Relaxed structures: GaSb/AlSb on InAs0.9375Sb0.0625(110)

Each layer is strained to the substrate's lattice, and an alloy is one quasirandom cell.

Bulk GaSb, strained in its (110) plane (GaSb), relaxed in r2SCAN+rVV10:
{"group": "Imm2", "cell": {"a": 4.321, "b": 4.323, "c": 6.114}, "sites": [["Ga", "2a", 0, 0, 0.25], ["Sb", "2b", 0, 0.5, 0.5]]}

Bulk AlSb, strained in its (110) plane (AlSb), relaxed in r2SCAN+rVV10:
{"group": "Imm2", "cell": {"a": 4.323, "b": 4.382, "c": 6.114}, "sites": [["Al", "2b", 0, 0.5, 0.0011], ["Sb", "2a", 0, 0, 0.2489]]}

A superlattice of the two layers (8 Al, 8 Ga and 16 Sb atoms), relaxed in r2SCAN:
32
Lattice="4.3232 0 0 0 6.114 0 0 0 34.8146" pbc="T T T"
Ga 0 0.004 1.081
Sb 2.162 4.592 1.079
Sb 0 1.535 3.238
Ga 2.162 3.062 3.24
Ga 0 0.003 5.399
Sb 2.162 4.589 5.401
Sb 0 1.53 7.561
Ga 2.162 3.059 7.561
Ga 0 0.002 9.723
Sb 2.162 4.587 9.724
Sb 0 1.531 11.884
Ga 2.162 3.059 11.886
Ga 0 0.004 14.045
Sb 2.162 4.591 14.047
Sb 0 1.534 16.206
Ga 2.162 3.06 16.205
Al 0 0.002 18.384
Sb 2.162 4.574 18.382
Sb 0 1.517 20.576
Al 2.162 3.059 20.574
Al 0 0.003 22.766
Sb 2.162 4.576 22.764
Sb 0 1.52 24.955
Al 2.162 3.061 24.955
Al 0 0.004 27.145
Sb 2.162 4.577 27.145
Sb 0 1.519 29.336
Al 2.162 3.06 29.334
Al 0 0.002 31.527
Sb 2.162 4.575 31.524
Sb 0 1.517 33.718
Al 2.162 3.059 33.717
